Relaxed structures: P4/mmm TaRu(101) on I41md NbP(001)

5 cells of TaRu(101) on 6 of NbP(001), with [12-1] along [2-10]; the film is strained by −1.6% and −2.0% in the plane and +2.1% along its normal. The learned potential PET-MAD placed the film on the substrate, for up to three pairs of terminations. DFT then relaxed up to 6 Å on each side of the interface, with the rest of the substrate held and the rest of the film rigid, and the same atoms of each slab alone.

The strained slab of P4/mmm TaRu(101) alone (30 Ru and 30 Ta atoms), relaxed in r2SCAN+rVV10:
60
Lattice="3.3343 6.6686 0 -6.6686 6.6686 0 0 0 25.6" pbc="T T F"
Ta 1.242 2.488 7.003
Ta -3.427 5.155 7.003
Ta -0.759 6.489 7.003
Ta 1.908 7.823 7.003
Ta -2.76 10.49 7.003
Ru -1.1 3.821 7.236
Ru 1.567 5.155 7.236
Ru -5.768 6.489 7.236
Ru -3.101 7.823 7.236
Ru -0.433 9.156 7.236
Ru -0.089 1.813 9.323
Ta -2.428 3.148 9.323
Ta 0.24 4.482 9.323
Ru -2.09 5.814 9.323
Ta 2.907 5.816 9.323
Ta -4.428 7.149 9.323
Ru 0.577 7.148 9.323
Ta -1.761 8.483 9.323
Ru -4.091 9.816 9.323
Ru -1.423 11.149 9.323
Ru -1.117 3.85 11.51
Ru 1.55 5.184 11.51
Ru -5.785 6.517 11.51
Ru -3.118 7.851 11.51
Ru -0.45 9.185 11.51
Ta 1.214 2.537 11.715
Ta -3.454 5.205 11.715
Ta -0.787 6.538 11.715
Ta 1.881 7.872 11.715
Ta -2.787 10.54 11.715
Ru -0.346 2.305 13.957
Ta -2.68 3.639 13.957
Ta -0.013 4.973 13.957
Ru -2.347 6.307 13.957
Ta 2.655 6.307 13.957
Ta -4.681 7.64 13.957
Ru 0.321 7.64 13.957
Ta -2.013 8.974 13.957
Ru -4.347 10.308 13.957
Ru -1.68 11.642 13.957
Ta 0.961 3.033 16.261
Ru -1.375 4.37 16.276
Ta -3.707 5.701 16.261
Ru 1.292 5.703 16.276
Ru -6.043 7.037 16.276
Ta -1.039 7.034 16.261
Ru -3.376 8.371 16.276
Ta 1.628 8.368 16.261
Ru -0.708 9.705 16.276
Ta -3.04 11.036 16.261
Ru -0.377 2.374 18.339
Ru -2.378 6.375 18.339
Ru 0.289 7.709 18.339
Ru -4.379 10.377 18.339
Ru -1.711 11.71 18.339
Ta -2.71 3.707 18.587
Ta -0.042 5.04 18.587
Ta 2.625 6.374 18.587
Ta -4.71 7.708 18.587
Ta -2.043 9.042 18.587
